Relaxed point defects in Cu2AlGaS4 (I-4)

Each is one defect in a periodic cell, named by the atoms that it adds and removes. Nearby atoms may have rearranged, and its site needn't be the most stable one. Unless it was free, the lattice is the bulk crystal's, which may come from another functional.

S in place of one Ga atom (Al6Cu12Ga5S25, charge +1), loosely relaxed in r2SCAN:
48
Lattice="2.6538 -7.9613 -5.245 2.6538 7.9613 -5.245 7.9613 -2.6538 5.245" pbc="T T T"
Cu 5.304 0.012 -10.474
Cu 5.317 -2.661 -7.89
Ga 7.957 0.004 -7.866
Cu 5.301 2.65 -7.852
S 3.996 -4.004 -6.545
S 6.632 -1.316 -6.543
S 3.977 1.314 -6.535
Cu 7.991 -2.673 -5.252
Al 5.281 -0.022 -5.27
Al 5.288 -5.307 -5.225
Cu 2.661 -2.661 -5.237
Cu 7.977 2.628 -5.24
S 9.313 -1.327 -3.951
S 6.687 1.274 -3.986
S 3.9 4.077 -4.049
S 3.987 -6.625 -3.933
S 6.617 -3.997 -3.946
S 11.926 -3.975 -3.934
S 4.002 -1.321 -3.941
Cu 7.961 -0.009 -2.654
Cu 7.961 -5.309 -2.621
Ga 5.307 -2.666 -2.621
Ga 10.607 -2.663 -2.603
Cu 2.65 0.011 -2.612
S 5.344 2.569 -2.606
Cu 7.977 5.307 -2.601
S 9.289 -9.263 -1.303
S 6.652 -6.657 -1.302
S 3.971 -3.968 -1.295
S 9.278 -3.978 -1.295
S 6.649 -1.352 -1.31
S 1.319 -1.324 -1.313
S 9.254 1.358 -1.33
S 6.707 4.037 -1.257
S 3.92 1.23 -1.223
Al 7.971 -7.961 0
Al 7.97 -2.656 -0.013
Al 2.652 -2.629 -0.035
Cu 5.305 -0.032 0.022
Cu 10.578 0.052 -0.008
Al 7.982 2.649 0.026
S 9.275 -6.651 1.305
S 6.658 -3.961 1.289
S 3.951 -1.353 1.317
S 9.269 -1.335 1.289
S 6.651 1.339 1.296
Ga 7.968 -5.303 2.605
Ga 7.968 0.004 2.614

S in place of one Al atom (Al5Cu12Ga6S25, charge +1), loosely relaxed in r2SCAN:
48
Lattice="2.6538 -7.9613 -5.245 2.6538 7.9613 -5.245 7.9613 -2.6538 5.245" pbc="T T T"
Cu 5.299 0.005 -10.473
Cu 5.339 -2.685 -7.886
S 6.699 -1.438 -6.627
S 3.927 1.434 -6.617
S 3.993 -4.004 -6.543
Cu 7.981 -2.659 -5.261
S 5.261 -0.042 -5.322
Al 10.608 -0.009 -5.257
Al 5.309 -5.314 -5.247
Cu 2.663 -2.661 -5.218
Cu 7.95 2.649 -5.203
S 4.01 3.971 -3.971
S 3.999 -6.624 -3.944
S 6.617 -3.997 -3.945
S 11.93 -3.995 -3.933
S 3.899 -1.381 -3.868
S 9.293 -1.313 -3.948
S 6.696 1.367 -3.878
Ga 5.332 -7.957 -2.648
Cu 2.644 -5.294 -2.634
Cu 7.963 -5.307 -2.613
Ga 5.326 -2.675 -2.605
Ga 10.599 -2.661 -2.639
Cu 2.638 -0.023 -2.604
Cu 7.968 0.033 -2.624
Ga 5.297 2.657 -2.601
S 9.277 -9.275 -1.295
S 6.639 -6.654 -1.297
S 3.969 -3.973 -1.292
S 9.286 -3.961 -1.297
S 1.321 -1.346 -1.28
S 6.651 -1.344 -1.306
S 3.968 1.334 -1.3
S 9.272 1.355 -1.293
S 6.662 3.965 -1.305
Al 2.664 -2.648 -0.004
Al 7.966 -2.648 -0.007
Cu 5.321 0.001 -0.001
Cu 10.59 -0.007 -0.013
Al 7.953 2.655 0.017
S 9.256 -6.645 1.295
S 6.659 -3.961 1.298
S 3.981 -1.342 1.292
S 9.263 -1.337 1.311
S 6.649 1.337 1.305
Ga 7.96 -5.299 2.624
Cu 5.321 -2.649 2.623
Ga 7.949 0 2.632

Cu in place of one S atom (Al6Cu13Ga6S23, charge +1), relaxed in r2SCAN:
48
Lattice="2.6538 -7.9613 -5.245 2.6538 7.9613 -5.245 7.9613 -2.6538 5.245" pbc="T T T"
Cu 5.349 -2.676 -7.81
Cu 5.062 2.884 -7.645
S 6.664 -1.289 -6.567
S 4.022 1.259 -6.561
S 4.023 -4.02 -6.517
Cu 7.969 -2.658 -5.26
Cu 2.686 -2.627 -5.282
Cu 2.708 2.651 -5.266
Al 5.311 -5.365 -5.203
Al 5.362 -0.023 -5.233
Cu 3.594 -6.606 -3.957
S 6.616 -3.996 -3.954
S 4.016 -1.312 -3.957
S 9.316 -1.317 -3.96
S 11.938 -4.041 -3.902
S 6.635 1.32 -3.934
S 4.021 3.989 -3.938
Ga 5.239 -7.842 -2.732
Cu 7.964 -5.312 -2.641
Ga 10.599 -2.663 -2.638
Ga 5.326 -2.639 -2.635
Cu 2.692 0.016 -2.635
Cu 7.979 0 -2.62
Ga 5.317 2.644 -2.607
S 9.314 -9.225 -1.294
S 6.639 -6.636 -1.327
S 4.001 -3.958 -1.286
S 9.285 -3.968 -1.317
S 1.389 -1.346 -1.308
S 6.663 -1.345 -1.308
S 3.984 1.326 -1.282
S 9.32 1.335 -1.316
S 6.671 3.956 -1.295
Cu 10.371 5.072 -0.224
Al 7.928 -7.947 -0.025
Cu 5.338 -5.317 0.014
Al 2.691 -2.647 0.039
Al 7.986 -2.643 -0.018
Cu 5.324 -0.019 0.009
Al 7.978 2.621 -0.019
S 9.285 -6.622 1.249
S 6.668 -3.945 1.294
S 3.973 -1.313 1.328
S 9.311 -1.338 1.281
S 6.675 1.331 1.295
Ga 7.968 -5.287 2.611
Cu 5.335 -2.633 2.635
Ga 8.024 0.022 2.591

Cu in place of one S atom (Al6Cu13Ga6S23, charge -1), loosely relaxed in r2SCAN:
48
Lattice="2.6538 -7.9613 -5.245 2.6538 7.9613 -5.245 7.9613 -2.6538 5.245" pbc="T T T"
Cu 5.326 -2.558 -7.909
Cu 5.322 2.482 -7.704
Ga 7.082 0.793 -7.641
S 3.986 -3.949 -6.654
S 6.586 -1.302 -6.482
S 3.876 1.234 -6.437
Al 5.126 -5.502 -5.421
Cu 3.227 -7.151 -5.225
Cu 7.882 -2.727 -5.218
Al 5.247 -0.097 -5.188
Al 10.581 -0.008 -5.244
S 6.466 -4.142 -4.033
S 11.964 -3.901 -4
S 9.285 -1.365 -3.955
S 6.634 1.273 -3.985
S 4.027 4.023 -3.97
S 3.93 -1.391 -3.903
Cu 7.893 -5.341 -2.674
Ga 5.301 -2.748 -2.662
Ga 5.406 2.702 -2.71
Ga 10.597 -2.704 -2.63
Cu 2.629 -0.002 -2.598
Cu 7.968 -0.021 -2.632
S 4.059 1.397 -1.466
S 6.643 -1.405 -1.353
S 6.659 -6.714 -1.318
S 3.996 -4.015 -1.282
S 9.244 -4.026 -1.326
S 9.27 1.341 -1.313
S 6.671 4.001 -1.305
S 9.376 -9.232 -1.234
S 1.346 -1.36 -1.247
Cu 5.238 -0.016 -0.078
Cu 5.405 -5.361 0.011
Cu 10.58 -5.389 -0.008
Al 2.731 -2.66 -0.005
Al 7.96 -2.684 -0.03
Al 8.001 2.704 -0.011
Cu 10.572 0.039 0.053
Cu 2.706 0.196 0.683
S 6.637 1.359 1.212
S 6.704 -3.994 1.321
S 4.04 -1.414 1.3
S 9.224 -1.348 1.299
S 9.333 -6.779 1.368
Ga 8.031 -5.349 2.639
Ga 7.924 0.059 2.569
Cu 5.431 -2.649 2.701

Cu in place of one S atom (Al6Cu13Ga6S23, charge -3), loosely relaxed in r2SCAN:
48
Lattice="2.6538 -7.9613 -5.245 2.6538 7.9613 -5.245 7.9613 -2.6538 5.245" pbc="T T T"
Cu 5.423 -2.499 -7.973
Ga 7.367 0.784 -7.587
Cu 5.555 2.374 -7.413
S 4.028 -3.912 -6.845
S 6.633 -1.288 -6.456
S 3.914 1.243 -6.398
Cu 2.763 -2.636 -5.354
Al 5.314 -0.059 -5.165
Al 4.471 -5.426 -5.139
Cu 7.86 -2.719 -5.129
S 2.457 -4.622 -4.13
S 6.306 -4.136 -4.014
S 11.924 -3.901 -3.986
S 4.047 4.006 -3.98
S 3.95 -1.298 -3.884
S 9.383 -1.312 -3.925
S 6.665 1.303 -3.937
Ga 10.515 2.161 -3.054
Cu 7.796 -5.276 -2.664
Ga 5.262 -2.704 -2.625
Ga 10.602 -2.69 -2.595
Cu 7.982 -0.05 -2.598
Ga 5.332 2.648 -2.631
Cu 2.523 0.005 -2.49
S 1.249 -1.62 -1.48
S 3.914 1.455 -1.398
S 9.257 -9.193 -1.32
S 9.225 -4.001 -1.286
S 6.612 -1.371 -1.33
S 6.612 4.018 -1.284
S 6.834 -6.708 -1.164
S 9.179 1.335 -1.22
S 4.075 -3.946 -1.137
Cu 0.568 0.421 -0.632
Cu 5.167 0.042 -0.111
Al 7.889 -2.671 0.012
Al 2.647 -2.609 -0.041
Al 7.943 2.716 0.007
Cu 5.493 -5.354 0.058
Cu 10.554 0.045 0.065
Al 8.259 -7.733 0.333
Cu 2.63 0.332 0.577
S 6.538 1.411 1.217
S 3.904 -1.326 1.268
S 9.182 -1.326 1.29
S 6.627 -3.877 1.384
Ga 7.847 0.088 2.544
Cu 5.267 -2.552 2.681

Cu in place of one S atom (Al6Cu13Ga6S23, charge -2, atomic moments summing to 0.6 μB), loosely relaxed in r2SCAN:
48
Lattice="2.6538 -7.9613 -5.245 2.6538 7.9613 -5.245 7.9613 -2.6538 5.245" pbc="T T T"
Cu 5.336 -2.549 -7.938
Ga 7.102 0.695 -7.897
Cu 5.379 2.423 -7.891
S 4.007 -3.917 -6.668
S 6.587 -1.305 -6.496
S 3.889 1.265 -6.439
Al 5.063 -5.48 -5.307
Al 10.565 0.009 -5.277
Cu 7.894 -2.701 -5.231
Al 5.267 -0.082 -5.218
Cu 3.125 -6.769 -4.762
S 6.503 -4.129 -4.019
S 11.947 -3.896 -4.001
S 9.291 -1.35 -3.954
S 6.641 1.278 -3.986
S 4.033 4.001 -3.976
S 3.955 -1.37 -3.903
Ga 5.305 -2.76 -2.665
Ga 5.393 2.681 -2.691
Cu 7.909 -5.345 -2.638
Ga 10.611 -2.678 -2.622
Cu 2.649 -0.005 -2.555
Cu 7.967 -0.019 -2.627
S 6.648 -1.412 -1.351
S 4.033 1.432 -1.414
S 6.618 -6.721 -1.345
S 3.997 -4.087 -1.341
S 9.254 -4.008 -1.315
S 9.26 1.344 -1.294
S 6.678 3.988 -1.298
S 9.385 -9.242 -1.188
S 1.384 -1.416 -1.248
Cu 5.231 -0.023 -0.084
Cu 5.411 -5.353 0.012
Cu 10.592 -5.384 -0.001
Al 2.76 -2.74 -0.041
Al 7.96 -2.681 -0.013
Al 7.985 2.693 0.017
Cu 10.565 0.02 0.066
Cu 2.654 0.079 0.437
S 4.067 -1.497 1.234
S 6.633 1.337 1.237
S 6.699 -3.991 1.327
S 9.218 -1.357 1.328
S 9.285 -6.748 1.353
Ga 8.022 -5.345 2.643
Ga 7.929 0.053 2.625
Cu 5.434 -2.64 2.721

Cu in place of one S atom (Al6Cu13Ga6S23, charge -4, atomic moments summing to 0.6 μB), loosely relaxed in r2SCAN:
48
Lattice="2.6538 -7.9613 -5.245 2.6538 7.9613 -5.245 7.9613 -2.6538 5.245" pbc="T T T"
Cu 5.415 -2.525 -7.986
Ga 7.341 0.833 -7.537
Cu 5.529 2.338 -7.345
S 4.027 -3.921 -6.825
S 6.656 -1.328 -6.499
S 3.798 1.279 -6.391
Cu 2.765 -2.642 -5.315
Al 5.389 0.053 -5.317
Al 4.492 -5.5 -5.152
Cu 7.853 -2.721 -5.122
S 2.487 -4.641 -4.109
S 6.329 -4.132 -4.016
S 11.891 -3.908 -3.959
S 4.023 -1.231 -3.967
S 4.055 4.008 -4.005
S 9.368 -1.312 -3.928
S 6.678 1.341 -3.943
Ga 10.534 2.142 -3.032
Cu 7.786 -5.277 -2.653
Ga 5.263 -2.666 -2.679
Ga 10.556 -2.694 -2.581
Cu 2.547 -0.016 -2.562
Cu 7.97 -0.033 -2.613
Ga 5.326 2.643 -2.622
Cu 7.926 5.385 -2.547
S 1.261 -1.661 -1.536
S 3.892 1.445 -1.407
S 9.254 -9.216 -1.293
S 9.209 -4.014 -1.258
S 6.615 -1.365 -1.34
S 6.608 4.013 -1.265
S 4.085 -3.912 -1.182
S 9.149 1.352 -1.21
S 6.865 -6.704 -1.125
Cu 0.673 0.427 -0.72
Al 2.666 -2.602 -0.067
Cu 5.145 0.047 -0.11
Cu 5.486 -5.314 0.028
Al 7.863 -2.677 0.015
Al 7.918 2.714 0.037
Cu 10.487 0.079 0.108
Al 8.281 -7.725 0.364
Cu 2.63 0.318 0.719
S 3.946 -1.378 1.244
S 6.527 1.393 1.238
S 9.156 -1.339 1.301
S 6.635 -3.891 1.396
Ga 7.844 0.069 2.584

Cu in place of one Ga atom (Al6Cu13Ga5S24, charge -2), relaxed in r2SCAN:
48
Lattice="2.6538 -7.9613 -5.245 2.6538 7.9613 -5.245 7.9613 -2.6538 5.245" pbc="T T T"
Cu 5.314 -0.009 -10.479
Cu 5.349 -2.686 -7.894
Ga 7.956 -0.035 -7.864
Cu 5.299 2.657 -7.847
S 4.005 -4.008 -6.534
S 6.623 -1.329 -6.543
S 3.994 1.294 -6.53
Al 5.343 -5.373 -5.275
Cu 2.657 2.685 -5.251
Cu 2.665 -2.653 -5.241
Cu 7.992 -2.669 -5.237
Al 5.377 0.031 -5.214
Cu 7.95 2.623 -5.246
Al 5.24 5.269 -5.208
S 4.006 -1.301 -3.956
S 6.612 1.324 -3.954
S 4.001 3.97 -3.959
S 3.995 -6.624 -3.922
S 6.596 -3.992 -3.945
S 11.932 -4.006 -3.927
S 9.33 -1.307 -3.934
Cu 7.924 0.007 -2.665
Cu 7.969 -5.309 -2.644
Ga 5.289 -2.653 -2.624
Ga 10.644 -2.651 -2.628
Cu 2.661 0.029 -2.598
Cu 5.309 2.65 -2.61
Ga 10.586 2.654 -2.606
Cu 7.952 5.28 -2.585
S 9.298 -9.26 -1.308
S 6.663 -6.671 -1.317
S 9.278 -3.957 -1.308
S 3.962 -3.95 -1.293
S 6.64 -1.351 -1.3
S 1.333 -1.348 -1.321
S 3.97 1.344 -1.295
S 9.246 1.344 -1.314
S 6.64 3.959 -1.292
Al 7.969 -7.97 -0.007
Al 7.956 -2.649 -0.006
Cu 5.27 0.011 0.009
Al 7.935 2.713 -0.046
S 9.258 -6.64 1.303
S 6.652 -3.969 1.282
S 3.948 -1.365 1.305
S 9.264 -1.337 1.287
S 6.672 1.341 1.281
Ga 7.98 0.022 2.612

Cu in place of one Ga atom (Al6Cu13Ga5S24, charge -1, atomic moments summing to 0.9 μB), relaxed in r2SCAN:
48
Lattice="2.6538 -7.9613 -5.245 2.6538 7.9613 -5.245 7.9613 -2.6538 5.245" pbc="T T T"
Cu 5.308 -0.006 -10.479
Cu 5.35 -2.706 -7.906
Ga 7.958 -0.028 -7.863
Cu 5.302 2.657 -7.853
S 4.008 -4.011 -6.53
S 6.623 -1.33 -6.541
S 3.986 1.304 -6.538
Al 5.338 -5.369 -5.258
Cu 7.956 2.617 -5.255
Cu 2.666 -2.655 -5.242
Cu 7.994 -2.671 -5.242
Al 5.346 0.023 -5.228
Al 5.276 5.278 -5.228
S 4.001 -1.301 -3.954
S 6.601 1.343 -3.965
S 4.017 3.956 -3.969
S 3.994 -6.628 -3.922
S 6.605 -3.993 -3.946
S 11.94 -4.006 -3.922
S 9.317 -1.306 -3.938
Cu 7.924 0.029 -2.675
Cu 7.966 -5.31 -2.641
Ga 10.63 -2.656 -2.619
Ga 5.299 -2.649 -2.633
Cu 2.654 0.025 -2.593
Cu 5.31 2.652 -2.611
Ga 10.595 2.655 -2.61
Cu 7.951 5.282 -2.591
S 9.293 -9.265 -1.303
S 6.661 -6.667 -1.314
S 3.977 -3.955 -1.303
S 9.276 -3.962 -1.304
S 1.331 -1.35 -1.306
S 6.641 -1.34 -1.305
S 3.964 1.341 -1.295
S 9.248 1.346 -1.305
S 6.65 3.961 -1.289
Al 7.971 -7.964 -0.006
Al 7.954 -2.651 -0.005
Cu 5.271 0.007 0.003
Cu 10.608 0.034 0
Al 7.933 2.701 -0.02
S 9.261 -6.641 1.305
S 6.65 -3.969 1.288
S 3.956 -1.36 1.307
S 9.263 -1.341 1.295
S 6.664 1.336 1.29
Ga 7.974 0.017 2.622

Cu in place of one Al atom (Al5Cu13Ga6S24, charge -2), relaxed in r2SCAN:
48
Lattice="2.6538 -7.9613 -5.245 2.6538 7.9613 -5.245 7.9613 -2.6538 5.245" pbc="T T T"
Cu 5.293 0.004 -10.461
Cu 5.346 -2.667 -7.87
Cu 5.277 2.645 -7.87
Ga 7.913 -0.072 -7.837
S 6.612 -1.324 -6.565
S 3.995 1.322 -6.555
S 3.989 -4.004 -6.548
Al 5.322 -5.306 -5.25
Cu 7.933 -2.637 -5.284
Cu 2.671 2.624 -5.27
Cu 2.675 -2.643 -5.213
Cu 5.304 -0.002 -5.24
Al 10.574 0.007 -5.246
Cu 7.952 2.639 -5.193
Al 5.316 5.268 -5.245
S 4.015 -6.616 -3.954
S 9.288 -1.322 -3.964
S 6.602 -3.982 -3.945
S 11.909 -3.993 -3.922
S 3.976 -1.311 -3.935
S 6.641 1.296 -3.931
S 4.02 3.961 -3.948
Ga 5.233 -2.617 -2.661
Ga 5.388 2.606 -2.664
Cu 7.955 -5.297 -2.623
Ga 10.649 -2.578 -2.584
Cu 2.652 -0.04 -2.606
Cu 7.968 0.017 -2.62
Ga 10.612 2.642 -2.614
S 9.266 -9.26 -1.293
S 6.632 -6.659 -1.319
S 3.975 -3.987 -1.298
S 9.285 -3.957 -1.308
S 1.322 -1.366 -1.269
S 6.652 -1.366 -1.306
S 3.973 1.358 -1.311
S 9.28 1.353 -1.275
S 6.652 3.968 -1.287
Al 7.978 -2.653 -0.016
Cu 5.318 0.003 -0.019
Al 7.97 2.679 -0.001
S 9.243 -6.643 1.282
S 6.677 -3.959 1.298
S 3.968 -1.346 1.273
S 9.27 -1.341 1.309
S 6.661 1.344 1.29
Cu 5.306 -2.655 2.617
Ga 7.963 -0.002 2.622

Cu in place of one Al atom (Al5Cu13Ga6S24, charge -1, atomic moments summing to 0.9 μB), relaxed in r2SCAN:
48
Lattice="2.6538 -7.9613 -5.245 2.6538 7.9613 -5.245 7.9613 -2.6538 5.245" pbc="T T T"
Cu 5.299 0.006 -10.468
Cu 5.344 -2.669 -7.885
Ga 7.933 -0.044 -7.855
Cu 5.269 2.644 -7.877
S 6.601 -1.313 -6.586
S 4.015 1.305 -6.564
S 3.988 -3.997 -6.548
Al 5.321 -5.301 -5.253
Cu 7.913 -2.624 -5.291
Al 10.586 0.004 -5.251
Cu 2.685 2.613 -5.283
Cu 2.67 -2.645 -5.214
Cu 5.314 -0.008 -5.235
Cu 7.946 2.641 -5.201
Al 5.316 5.277 -5.242
S 4.013 -6.611 -3.956
S 9.289 -1.32 -3.96
S 6.597 -3.973 -3.94
S 11.915 -3.995 -3.933
S 3.97 -1.315 -3.93
S 6.642 1.31 -3.928
S 4.019 3.954 -3.947
Cu 7.951 -5.294 -2.627
Ga 5.239 -2.615 -2.639
Ga 10.641 -2.608 -2.595
Cu 2.651 -0.038 -2.604
Cu 7.961 0.018 -2.621
Ga 5.376 2.609 -2.639
Ga 10.616 2.649 -2.615
S 9.272 -9.264 -1.296
S 6.635 -6.652 -1.313
S 3.972 -3.987 -1.294
S 9.286 -3.963 -1.308
S 1.324 -1.363 -1.269
S 6.652 -1.36 -1.299
S 9.283 1.342 -1.279
S 3.972 1.351 -1.306
S 6.647 3.978 -1.281
Al 7.976 -2.659 -0.009
Cu 5.315 -0.002 -0.013
Al 7.961 2.668 0.009
S 9.249 -6.645 1.288
S 6.67 -3.964 1.3
S 3.968 -1.346 1.283
S 9.274 -1.345 1.308
S 6.654 1.34 1.296
Cu 5.309 -2.659 2.617
Ga 7.964 0.001 2.625

Ga in place of one S atom (Al6Cu12Ga7S23, charge +1), relaxed in r2SCAN:
48
Lattice="2.6538 -7.9613 -5.245 2.6538 7.9613 -5.245 7.9613 -2.6538 5.245" pbc="T T T"
Cu 5.454 -2.59 -7.956
Ga 7.804 -0.099 -7.777
Cu 5.082 2.797 -7.671
S 3.985 -3.839 -6.732
S 4.066 1.186 -6.546
S 6.668 -1.491 -6.378
Al 5.252 -5.147 -5.448
Cu 2.693 -2.643 -5.275
Cu 2.752 2.608 -5.292
Al 5.381 -0.096 -5.185
Al 10.607 0.001 -5.248
Cu 8.075 -2.8 -5.148
Ga 3.871 -6.624 -4.015
S 11.969 -4.003 -3.972
S 4.063 3.967 -3.982
S 6.591 -4.081 -3.939
S 3.996 -1.34 -3.918
S 9.356 -1.346 -3.934
S 6.666 1.283 -3.938
Cu 7.97 -5.375 -2.621
Ga 5.342 -2.679 -2.644
Ga 10.624 -2.707 -2.632
Cu 2.693 0.04 -2.626
Cu 8.002 -0.031 -2.612
Ga 5.361 2.633 -2.638
S 9.319 -9.181 -1.354
S 6.645 -6.713 -1.307
S 4.012 -4.004 -1.302
S 9.272 -3.994 -1.332
S 6.645 -1.352 -1.306
S 1.409 -1.334 -1.297
S 9.357 1.31 -1.323
S 3.982 1.384 -1.313
S 6.717 3.938 -1.323
Cu 10.383 5.153 -0.273
Cu 5.364 -5.351 0
Al 2.732 -2.656 0.03
Al 7.99 -2.651 -0.036
Cu 5.281 -0.031 -0.013
Al 8.012 2.611 -0.047
S 6.659 1.339 1.228
S 9.317 -6.637 1.262
S 6.698 -3.973 1.281
S 9.317 -1.338 1.256
S 3.982 -1.339 1.35
Ga 8.015 0.056 2.519
Ga 8 -5.295 2.615
Cu 5.383 -2.648 2.627

Ga in place of one S atom (Al6Cu12Ga7S23, charge +3), loosely relaxed in r2SCAN:
48
Lattice="2.6538 -7.9613 -5.245 2.6538 7.9613 -5.245 7.9613 -2.6538 5.245" pbc="T T T"
Cu 5.345 -2.837 -7.777
Ga 8.083 -0.168 -7.756
Cu 5.034 2.837 -7.634
S 4.019 1.21 -6.556
S 3.886 -4.033 -6.468
S 6.639 -1.394 -6.536
Al 5.86 -4.694 -5.792
Cu 2.734 2.645 -5.305
Cu 7.944 -2.814 -5.245
Al 5.363 -0.042 -5.212
Al 10.603 -0.016 -5.226
Al 5.313 5.302 -5.242
S 9.324 -1.391 -3.982
S 6.746 1.261 -4.009
S 4.061 3.944 -3.955
S 11.971 -4.101 -3.892
S 4.01 -1.311 -3.944
Ga 3.484 -6.731 -3.836
S 6.63 -4.046 -3.843
Ga 5.46 2.58 -2.728
Cu 8.026 -5.381 -2.611
Ga 10.598 -2.724 -2.643
Ga 5.307 -2.602 -2.611
Cu 8.026 -0.064 -2.631
Cu 2.686 0.035 -2.644
S 4.05 1.378 -1.368
S 9.305 -9.248 -1.308
S 6.669 -6.672 -1.319
S 3.988 -3.97 -1.305
S 9.271 -3.986 -1.317
S 1.383 -1.308 -1.308
S 6.658 -1.325 -1.309
S 9.33 1.315 -1.339
S 6.701 3.931 -1.335
Cu 10.341 5.072 -0.207
Cu 5.375 -5.292 -0.038
Cu 10.591 -5.228 0.028
Al 7.987 -2.635 -0.034
Cu 5.34 0.01 -0.011
Al 7.997 2.583 -0.032
S 9.34 -1.34 1.248
S 9.281 -6.621 1.278
S 6.673 -3.95 1.271
S 4.008 -1.323 1.261
S 6.681 1.313 1.288
Ga 8.012 -0.039 2.53
Ga 7.952 -5.267 2.622
Cu 5.339 -2.64 2.597

Ga in place of one S atom (Al6Cu12Ga7S23, charge -1), loosely relaxed in r2SCAN:
48
Lattice="2.6538 -7.9613 -5.245 2.6538 7.9613 -5.245 7.9613 -2.6538 5.245" pbc="T T T"
Cu 5.427 -2.582 -7.905
Cu 4.987 2.72 -7.674
S 4.049 -3.895 -6.653
S 6.707 -1.375 -6.467
S 3.957 1.198 -6.428
Al 5.299 -5.277 -5.256
Cu 2.731 -2.654 -5.261
Cu 8.066 -2.666 -5.193
Al 5.386 -0.096 -5.221
Cu 2.656 2.667 -5.232
Ga 3.672 -6.568 -4.025
S 6.657 1.297 -3.959
S 4.042 3.997 -3.99
S 11.869 -4.072 -3.946
S 6.699 -3.985 -3.945
S 4.028 -1.331 -3.896
S 9.397 -1.316 -3.919
Ga 5.215 -7.79 -2.669
Ga 5.331 2.637 -2.661
Cu 7.971 -5.337 -2.596
Ga 5.357 -2.712 -2.644
Ga 10.636 -2.701 -2.607
Cu 2.668 0.016 -2.598
Cu 7.99 -0.023 -2.63
S 9.227 -9.227 -1.407
S 3.966 -4.026 -1.347
S 9.284 -3.981 -1.282
S 6.661 -1.361 -1.312
S 1.315 -1.288 -1.257
S 9.295 1.346 -1.313
S 4.006 1.38 -1.334
S 6.67 3.949 -1.332
S 6.721 -6.667 -1.23
Cu 10.329 5.227 -0.105
Al 8.03 -7.949 0.022
Cu 5.341 -5.316 -0.015
Al 2.695 -2.64 -0.024
Al 7.983 -2.642 -0.008
Cu 5.288 -0.025 -0.04
Al 7.924 2.612 -0.022
S 9.29 -6.567 1.321
S 6.654 -3.943 1.278
S 3.944 -1.335 1.267
S 9.273 -1.329 1.309
S 6.628 1.309 1.268
Ga 7.95 -5.244 2.632
Cu 5.262 -2.646 2.558
Ga 7.995 0.06 2.623

Ga in place of one S atom (Al6Cu12Ga7S23, charge -3), relaxed in r2SCAN:
48
Lattice="2.6538 -7.9613 -5.245 2.6538 7.9613 -5.245 7.9613 -2.6538 5.245" pbc="T T T"
Cu 5.484 -2.702 -7.974
S 4.185 1.272 -6.654
S 3.968 -3.809 -6.64
S 6.708 -1.478 -6.495
Cu 2.799 2.603 -5.359
Al 5.476 -0.041 -5.309
Cu 8.151 -2.721 -5.235
Cu 2.703 -2.526 -5.215
Al 5.27 5.255 -5.188
Al 4.942 -4.902 -4.874
Ga 3.778 -6.975 -4.163
S 6.836 1.251 -4.154
S 11.901 -4.153 -3.971
S 9.459 -1.338 -3.967
S 4.073 3.861 -3.979
S 6.685 -3.827 -3.862
S 4.038 -1.173 -3.895
Cu 3.221 -4.909 -3.147
Ga 10.771 -2.669 -2.663
Cu 7.992 -0.054 -2.706
Ga 10.606 2.589 -2.672
Ga 5.289 -7.953 -2.638
Cu 8.015 -5.247 -2.616
Ga 5.361 -2.518 -2.563
Cu 7.965 5.113 -2.638
Cu 2.66 0.136 -2.509
Ga 5.137 1.989 -2.389
S 9.253 -9.293 -1.471
S 1.316 -1.454 -1.375
S 6.8 -6.693 -1.327
S 4.042 -3.881 -1.302
S 9.316 -3.853 -1.312
S 9.296 1.277 -1.346
S 6.656 3.833 -1.34
S 6.66 -1.213 -1.22
S 3.157 1.213 -0.53
Cu 10.349 5.055 -0.24
Al 8.069 -7.996 -0.067
Cu 5.433 -5.292 -0.141
Al 7.934 2.598 -0.066
Al 8.009 -2.568 0.006
Cu 5.107 0.073 0.043
S 9.296 -6.622 1.237
S 6.732 -3.975 1.223
S 3.988 -1.496 1.35
S 9.326 -1.264 1.289
S 6.616 1.325 1.266
Ga 7.986 0.069 2.616

Ga in place of one S atom (Al6Cu12Ga7S23, charge -2, atomic moments summing to 0.5 μB), relaxed in r2SCAN:
48
Lattice="2.6538 -7.9613 -5.245 2.6538 7.9613 -5.245 7.9613 -2.6538 5.245" pbc="T T T"
Cu 5.404 -2.584 -7.898
Cu 5.105 2.72 -7.686
S 4.039 -3.91 -6.645
S 6.697 -1.365 -6.477
S 3.958 1.241 -6.42
Cu 2.713 -2.669 -5.253
Al 5.26 -5.324 -5.215
Cu 8.05 -2.661 -5.193
Al 5.374 -0.086 -5.241
Cu 2.648 2.689 -5.22
Ga 3.637 -6.555 -4.02
S 11.871 -4.061 -3.961
S 6.657 1.296 -3.969
S 4.039 4.011 -3.984
S 6.693 -3.987 -3.944
S 4.026 -1.331 -3.906
S 9.403 -1.321 -3.922
Ga 5.189 -7.752 -2.735
Ga 5.33 2.639 -2.664
Cu 7.966 -5.336 -2.588
Ga 5.342 -2.723 -2.641
Ga 10.671 -2.681 -2.604
Cu 2.668 0.012 -2.599
Cu 7.992 -0.026 -2.639
S 9.226 -9.262 -1.399
S 3.975 -3.978 -1.291
S 9.294 -3.967 -1.287
S 6.661 -1.36 -1.319
S 1.31 -1.323 -1.3
S 9.278 1.348 -1.31
S 4.003 1.389 -1.343
S 6.668 3.95 -1.327
S 6.726 -6.681 -1.226
Cu 10.414 5.216 -0.101
Al 8.048 -7.956 0.018
Cu 5.355 -5.323 -0.016
Al 2.687 -2.61 -0.019
Al 7.982 -2.639 -0.011
Cu 5.274 -0.026 -0.047
Al 7.918 2.615 -0.009
S 9.287 -6.59 1.336
S 6.657 -3.94 1.272
S 3.956 -1.341 1.277
S 9.262 -1.326 1.313
S 6.622 1.301 1.274
Ga 7.955 -5.271 2.607
Cu 5.264 -2.659 2.559
Ga 7.976 0.041 2.646
